Relaxed structures from a DFT study of the etch step *RuF4 + *F → RuF5(g) (the Ru is an adatom, and takes F from the terrace) on Ru(0001) with 1.0 F per nm² on its terrace

They can include metastable forms and reference structures, such as a clean host or a free molecule. Learned potentials proposed many of the starting structures, and made any amorphous part.

A slab (5 F and 65 Ru atoms), relaxed in r2SCAN+rVV10 with the first 32 atoms held:
70
Lattice="10.788 0 0 -5.394 9.3427 0 0 0 22.5" pbc="T T F"
Ru 0 1.557 6
Ru 2.697 1.557 6
Ru 5.394 1.557 6
Ru 8.091 1.557 6
Ru -1.348 3.893 6
Ru 1.349 3.893 6
Ru 4.046 3.893 6
Ru 6.743 3.893 6
Ru -2.697 6.229 6
Ru 0 6.229 6
Ru 2.697 6.229 6
Ru 5.394 6.229 6
Ru -4.045 8.564 6
Ru -1.348 8.564 6
Ru 1.349 8.564 6
Ru 4.046 8.564 6
Ru 1.349 0.779 8.126
Ru 4.045 0.779 8.126
Ru 6.743 0.779 8.126
Ru 9.44 0.779 8.126
Ru 0 3.114 8.126
Ru 2.697 3.114 8.126
Ru 5.394 3.114 8.126
Ru 8.091 3.114 8.126
Ru -1.348 5.45 8.126
Ru 1.349 5.45 8.126
Ru 4.046 5.45 8.126
Ru 6.743 5.45 8.126
Ru -2.697 7.786 8.126
Ru 0 7.786 8.126
Ru 2.697 7.786 8.126
Ru 5.394 7.786 8.126
Ru 2.695 1.556 10.228
Ru 5.386 1.564 10.248
Ru 6.743 3.896 10.225
Ru -0.002 6.23 10.233
Ru 1.354 8.566 10.248
Ru 0.004 1.565 10.258
Ru 8.1 1.563 10.251
Ru -1.342 3.887 10.271
Ru 1.353 3.9 10.282
Ru 4.036 3.892 10.277
Ru -2.705 6.236 10.264
Ru 2.69 6.227 10.274
Ru 5.4 6.24 10.267
Ru -4.048 8.568 10.26
Ru -1.345 8.57 10.262
Ru 4.044 8.571 10.26
Ru 1.345 0.735 12.292
Ru 4.035 0.767 12.28
Ru 6.752 0.758 12.284
Ru 9.436 0.773 12.293
Ru -0.02 3.095 12.346
Ru 5.444 3.124 12.293
Ru 8.069 3.125 12.299
Ru 6.752 5.436 12.307
Ru -1.361 5.49 12.281
Ru 4.049 5.48 12.329
Ru -2.684 7.801 12.293
Ru -0.013 7.792 12.278
Ru 2.705 7.84 12.293
Ru 5.397 7.819 12.296
Ru 2.762 3.055 12.372
Ru 1.326 5.551 12.379
F 6.671 3.928 13.941
F 3.006 2.548 14.433
F 0.245 3.265 14.436
Ru 2.004 4.269 14.395
F 3.767 5.28 14.416
F 1.033 6.007 14.444

A slab (5 F and 65 Ru atoms), relaxed in r2SCAN+rVV10 with the first 32 atoms held:
70
Lattice="10.788 0 0 -5.394 9.3427 0 0 0 22.5" pbc="T T F"
Ru 0 1.557 6
Ru 2.697 1.557 6
Ru 5.394 1.557 6
Ru 8.091 1.557 6
Ru -1.348 3.893 6
Ru 1.349 3.893 6
Ru 4.046 3.893 6
Ru 6.743 3.893 6
Ru -2.697 6.229 6
Ru 0 6.229 6
Ru 2.697 6.229 6
Ru 5.394 6.229 6
Ru -4.045 8.564 6
Ru -1.348 8.564 6
Ru 1.349 8.564 6
Ru 4.046 8.564 6
Ru 1.349 0.779 8.126
Ru 4.045 0.779 8.126
Ru 6.743 0.779 8.126
Ru 9.44 0.779 8.126
Ru 0 3.114 8.126
Ru 2.697 3.114 8.126
Ru 5.394 3.114 8.126
Ru 8.091 3.114 8.126
Ru -1.348 5.45 8.126
Ru 1.349 5.45 8.126
Ru 4.046 5.45 8.126
Ru 6.743 5.45 8.126
Ru -2.697 7.786 8.126
Ru 0 7.786 8.126
Ru 2.697 7.786 8.126
Ru 5.394 7.786 8.126
Ru 0.001 1.571 10.249
Ru 5.394 1.56 10.25
Ru -0.003 6.231 10.228
Ru -4.041 8.56 10.244
Ru 1.355 8.565 10.245
Ru 4.037 8.566 10.247
Ru 2.702 1.557 10.25
Ru 8.092 1.562 10.261
Ru -1.343 3.893 10.26
Ru 1.354 3.899 10.284
Ru 4.038 3.899 10.275
Ru 6.747 3.894 10.261
Ru -2.704 6.228 10.259
Ru 2.696 6.223 10.276
Ru 5.395 6.229 10.278
Ru -1.344 8.571 10.258
Ru 1.333 0.725 12.284
Ru 4.051 0.768 12.281
Ru 6.745 0.785 12.295
Ru 9.444 0.771 12.298
Ru -0.033 3.115 12.347
Ru 5.435 3.104 12.292
Ru 8.08 3.118 12.297
Ru 6.765 5.436 12.298
Ru -1.397 5.477 12.289
Ru 4.059 5.454 12.348
Ru -2.66 7.775 12.287
Ru -0.01 7.786 12.277
Ru 2.675 7.822 12.287
Ru 5.402 7.818 12.294
Ru 2.788 3.051 12.371
Ru 1.325 5.554 12.371
F 0.039 0.021 13.932
F 3.003 2.549 14.428
F 0.202 3.211 14.432
Ru 1.948 4.239 14.383
F 3.701 5.267 14.437
F 0.948 5.959 14.437

A slab (5 F and 65 Ru atoms), relaxed in r2SCAN+rVV10 with the first 32 atoms held:
70
Lattice="10.788 0 0 -5.394 9.3427 0 0 0 22.5" pbc="T T F"
Ru 0 1.557 6
Ru 2.697 1.557 6
Ru 5.394 1.557 6
Ru 8.091 1.557 6
Ru -1.348 3.893 6
Ru 1.349 3.893 6
Ru 4.046 3.893 6
Ru 6.743 3.893 6
Ru -2.697 6.229 6
Ru 0 6.229 6
Ru 2.697 6.229 6
Ru 5.394 6.229 6
Ru -4.045 8.564 6
Ru -1.348 8.564 6
Ru 1.349 8.564 6
Ru 4.046 8.564 6
Ru 1.349 0.779 8.126
Ru 4.045 0.779 8.126
Ru 6.743 0.779 8.126
Ru 9.44 0.779 8.126
Ru 0 3.114 8.126
Ru 2.697 3.114 8.126
Ru 5.394 3.114 8.126
Ru 8.091 3.114 8.126
Ru -1.348 5.45 8.126
Ru 1.349 5.45 8.126
Ru 4.046 5.45 8.126
Ru 6.743 5.45 8.126
Ru -2.697 7.786 8.126
Ru 0 7.786 8.126
Ru 2.697 7.786 8.126
Ru 5.394 7.786 8.126
Ru -0.003 1.564 10.248
Ru 4.047 3.88 10.216
Ru 2.673 6.242 10.225
Ru 5.408 6.23 10.231
Ru -4.034 8.567 10.242
Ru 2.697 1.555 10.271
Ru 5.401 1.551 10.268
Ru 8.081 1.564 10.275
Ru -1.357 3.893 10.26
Ru 1.342 3.895 10.266
Ru 6.743 3.895 10.29
Ru -2.691 6.224 10.267
Ru -0.004 6.225 10.267
Ru -1.348 8.566 10.268
Ru 1.352 8.571 10.267
Ru 4.031 8.566 10.254
Ru 4.036 5.446 12.218
Ru 4.06 0.743 12.298
Ru 1.333 0.767 12.302
Ru 6.732 0.78 12.311
Ru 9.457 0.802 12.311
Ru -0.034 3.127 12.297
Ru 2.677 3.097 12.282
Ru 5.372 3.098 12.348
Ru 8.108 3.109 12.316
Ru -1.351 5.446 12.308
Ru 1.339 5.418 12.344
Ru 6.744 5.473 12.35
Ru -2.643 7.784 12.296
Ru -0.018 7.797 12.301
Ru 2.704 7.787 12.348
Ru 5.413 7.828 12.262
F 0.017 0.033 13.927
F 4.733 3.51 14.387
F 2.047 5.019 14.378
Ru 4.047 5.435 14.418
F 6.059 5.81 14.386
F 3.304 7.342 14.371

A slab (5 F and 65 Ru atoms, net moment 0.9 μB), relaxed in r2SCAN+rVV10 with the first 32 atoms held:
70
Lattice="10.788 0 0 -5.394 9.3427 0 0 0 22.5" pbc="T T F"
Ru 0 1.557 6
Ru 2.697 1.557 6
Ru 5.394 1.557 6
Ru 8.091 1.557 6
Ru -1.348 3.893 6
Ru 1.349 3.893 6
Ru 4.046 3.893 6
Ru 6.743 3.893 6
Ru -2.697 6.229 6
Ru 0 6.229 6
Ru 2.697 6.229 6
Ru 5.394 6.229 6
Ru -4.045 8.564 6
Ru -1.348 8.564 6
Ru 1.349 8.564 6
Ru 4.046 8.564 6
Ru 1.349 0.779 8.126
Ru 4.045 0.779 8.126
Ru 6.743 0.779 8.126
Ru 9.44 0.779 8.126
Ru 0 3.114 8.126
Ru 2.697 3.114 8.126
Ru 5.394 3.114 8.126
Ru 8.091 3.114 8.126
Ru -1.348 5.45 8.126
Ru 1.349 5.45 8.126
Ru 4.046 5.45 8.126
Ru 6.743 5.45 8.126
Ru -2.697 7.786 8.126
Ru 0 7.786 8.126
Ru 2.697 7.786 8.126
Ru 5.394 7.786 8.126
Ru -0.003 1.564 10.248
Ru 4.047 3.877 10.214
Ru 2.67 6.244 10.224
Ru 5.409 6.231 10.229
Ru -4.034 8.567 10.242
Ru 2.697 1.555 10.272
Ru 5.4 1.552 10.268
Ru 8.081 1.564 10.275
Ru -1.357 3.893 10.26
Ru 1.342 3.895 10.266
Ru 6.743 3.895 10.29
Ru -2.691 6.224 10.268
Ru -0.004 6.224 10.268
Ru -1.348 8.566 10.268
Ru 1.352 8.571 10.268
Ru 4.03 8.566 10.254
Ru 4.035 5.447 12.209
Ru 4.06 0.743 12.299
Ru 1.332 0.768 12.302
Ru 6.732 0.78 12.311
Ru 9.457 0.801 12.311
Ru -0.033 3.128 12.297
Ru 2.677 3.097 12.281
Ru 5.372 3.099 12.349
Ru 8.107 3.108 12.316
Ru -1.351 5.447 12.308
Ru 1.341 5.418 12.345
Ru 6.743 5.474 12.35
Ru -2.643 7.785 12.297
Ru -0.018 7.797 12.302
Ru 2.704 7.785 12.348
Ru 5.412 7.827 12.262
F 0.014 0.033 13.927
F 4.733 3.515 14.392
F 2.055 5.013 14.381
Ru 4.049 5.435 14.427
F 6.056 5.814 14.39
F 3.307 7.338 14.375

A molecule (5 F and 1 Ru atoms, net moment 3 μB), relaxed in r2SCAN+rVV10:
6
pbc="F F F"
Ru -0.046 0.092 0.09
F 0.564 -1.111 -1.095
F 1.579 0.593 0.789
F -1.838 -0.083 -0.286
F 0.008 1.565 -1.009
F -0.266 -1.056 1.51

A slab (5 F and 65 Ru atoms), relaxed in r2SCAN+rVV10 with the first 32 atoms held:
70
Lattice="10.788 0 0 -5.394 9.3427 0 0 0 22.5" pbc="T T F"
Ru 0 1.557 6
Ru 2.697 1.557 6
Ru 5.394 1.557 6
Ru 8.091 1.557 6
Ru -1.348 3.893 6
Ru 1.349 3.893 6
Ru 4.046 3.893 6
Ru 6.743 3.893 6
Ru -2.697 6.229 6
Ru 0 6.229 6
Ru 2.697 6.229 6
Ru 5.394 6.229 6
Ru -4.045 8.564 6
Ru -1.348 8.564 6
Ru 1.349 8.564 6
Ru 4.046 8.564 6
Ru 1.349 0.779 8.126
Ru 4.045 0.779 8.126
Ru 6.743 0.779 8.126
Ru 9.44 0.779 8.126
Ru 0 3.114 8.126
Ru 2.697 3.114 8.126
Ru 5.394 3.114 8.126
Ru 8.091 3.114 8.126
Ru -1.348 5.45 8.126
Ru 1.349 5.45 8.126
Ru 4.046 5.45 8.126
Ru 6.743 5.45 8.126
Ru -2.697 7.786 8.126
Ru 0 7.786 8.126
Ru 2.697 7.786 8.126
Ru 5.394 7.786 8.126
Ru -0.005 1.561 10.247
Ru 2.696 1.554 10.237
Ru 8.083 1.562 10.248
Ru 5.396 6.231 10.237
Ru 4.04 8.567 10.247
Ru 5.389 1.571 10.268
Ru -1.356 3.891 10.261
Ru 1.346 3.899 10.267
Ru 4.031 3.901 10.282
Ru 6.728 3.89 10.268
Ru -2.692 6.229 10.261
Ru -0.006 6.232 10.258
Ru 2.69 6.227 10.267
Ru -4.055 8.569 10.257
Ru -1.346 8.56 10.261
Ru 1.346 8.571 10.261
Ru 4.046 0.718 12.292
Ru 1.348 0.758 12.282
Ru 6.746 0.778 12.3
Ru 9.423 0.788 12.297
Ru 2.597 3.033 12.339
Ru -0.04 3.103 12.289
Ru 8.093 3.112 12.3
Ru -1.36 5.448 12.297
Ru 1.353 5.447 12.345
Ru 6.795 5.479 12.292
Ru 4.065 5.577 12.339
Ru -2.705 7.79 12.292
Ru -0.005 7.796 12.297
Ru 2.687 7.826 12.29
Ru 5.411 7.797 12.282
Ru 5.423 3.097 12.374
F 2.573 2.43 14.353
Ru 3.634 4.13 14.364
F 1.85 5.162 14.355
F 4.58 5.895 14.352
F 5.369 3.126 14.456
F 3.484 4.217 16.227

A slab (5 F and 65 Ru atoms), relaxed in r2SCAN+rVV10 with the first 32 atoms held:
70
Lattice="10.788 0 0 -5.394 9.3427 0 0 0 22.5" pbc="T T F"
Ru 0 1.557 6
Ru 2.697 1.557 6
Ru 5.394 1.557 6
Ru 8.091 1.557 6
Ru -1.348 3.893 6
Ru 1.349 3.893 6
Ru 4.046 3.893 6
Ru 6.743 3.893 6
Ru -2.697 6.229 6
Ru 0 6.229 6
Ru 2.697 6.229 6
Ru 5.394 6.229 6
Ru -4.045 8.564 6
Ru -1.348 8.564 6
Ru 1.349 8.564 6
Ru 4.046 8.564 6
Ru 1.349 0.779 8.126
Ru 4.045 0.779 8.126
Ru 6.743 0.779 8.126
Ru 9.44 0.779 8.126
Ru 0 3.114 8.126
Ru 2.697 3.114 8.126
Ru 5.394 3.114 8.126
Ru 8.091 3.114 8.126
Ru -1.348 5.45 8.126
Ru 1.349 5.45 8.126
Ru 4.046 5.45 8.126
Ru 6.743 5.45 8.126
Ru -2.697 7.786 8.126
Ru 0 7.786 8.126
Ru 2.697 7.786 8.126
Ru 5.394 7.786 8.126
Ru 2.691 1.54 10.237
Ru 8.093 1.561 10.249
Ru 4.057 3.906 10.237
Ru 1.346 8.56 10.249
Ru 0.002 1.56 10.276
Ru 5.394 1.557 10.254
Ru -1.344 3.894 10.259
Ru 1.344 3.895 10.255
Ru 6.742 3.892 10.254
Ru -2.705 6.233 10.263
Ru 0.001 6.224 10.259
Ru 2.696 6.226 10.276
Ru 5.39 6.239 10.268
Ru -4.057 8.562 10.269
Ru -1.348 8.565 10.254
Ru 4.042 8.566 10.268
Ru 4.06 0.791 12.287
Ru 6.752 0.773 12.298
Ru 9.415 0.767 12.302
Ru 2.798 3.056 12.254
Ru 5.39 3.094 12.287
Ru 8.069 3.127 12.293
Ru -1.417 5.49 12.296
Ru 6.75 5.453 12.297
Ru -2.695 7.777 12.296
Ru -0.023 7.798 12.293
Ru 2.696 7.812 12.302
Ru 5.384 7.79 12.309
Ru 1.36 0.791 12.351
Ru -0.083 3.092 12.352
Ru 4.04 5.435 12.352
Ru 1.326 5.533 12.352
F 1.824 1.644 14.283
Ru 1.611 3.741 14.312
F 3.535 4.606 14.283
F -0.281 3.146 14.423
F 1.177 5.677 14.423
F 1.867 3.592 16.16

A slab (5 F and 65 Ru atoms), relaxed in r2SCAN+rVV10 with the first 32 atoms held:
70
Lattice="10.788 0 0 -5.394 9.3427 0 0 0 22.5" pbc="T T F"
Ru 0 1.557 6
Ru 2.697 1.557 6
Ru 5.394 1.557 6
Ru 8.091 1.557 6
Ru -1.348 3.893 6
Ru 1.349 3.893 6
Ru 4.046 3.893 6
Ru 6.743 3.893 6
Ru -2.697 6.229 6
Ru 0 6.229 6
Ru 2.697 6.229 6
Ru 5.394 6.229 6
Ru -4.045 8.564 6
Ru -1.348 8.564 6
Ru 1.349 8.564 6
Ru 4.046 8.564 6
Ru 1.349 0.779 8.126
Ru 4.045 0.779 8.126
Ru 6.743 0.779 8.126
Ru 9.44 0.779 8.126
Ru 0 3.114 8.126
Ru 2.697 3.114 8.126
Ru 5.394 3.114 8.126
Ru 8.091 3.114 8.126
Ru -1.348 5.45 8.126
Ru 1.349 5.45 8.126
Ru 4.046 5.45 8.126
Ru 6.743 5.45 8.126
Ru -2.697 7.786 8.126
Ru 0 7.786 8.126
Ru 2.697 7.786 8.126
Ru 5.394 7.786 8.126
Ru 1.341 3.878 10.25
Ru -0.03 6.245 10.194
Ru 2.707 6.242 10.25
Ru -0.004 1.567 10.276
Ru 2.696 1.559 10.251
Ru 5.392 1.558 10.255
Ru 8.094 1.555 10.254
Ru -1.348 3.883 10.259
Ru 4.04 3.896 10.276
Ru 6.741 3.894 10.255
Ru -2.703 6.228 10.266
Ru 5.391 6.228 10.251
Ru -4.052 8.568 10.271
Ru -1.351 8.57 10.266
Ru 1.358 8.568 10.259
Ru 4.035 8.563 10.276
Ru 1.325 5.464 12.217
Ru 1.349 0.753 12.3
Ru 4.05 0.759 12.292
Ru 6.741 0.798 12.304
Ru 9.436 0.78 12.311
Ru 5.442 3.087 12.291
Ru 8.073 3.105 12.304
Ru -1.354 5.463 12.279
Ru 6.761 5.455 12.293
Ru -2.709 7.793 12.307
Ru -0.014 7.783 12.279
Ru 5.417 7.798 12.3
Ru -0.014 3.14 12.354
Ru 2.722 3.062 12.375
Ru 4.103 5.454 12.375
Ru 2.668 7.786 12.354
F 0.39 4.042 14.274
F 2.081 6.98 14.273
Ru 2.326 4.883 14.363
F 2.779 2.952 14.458
F 4.223 5.461 14.458
F 1.981 5.083 16.195
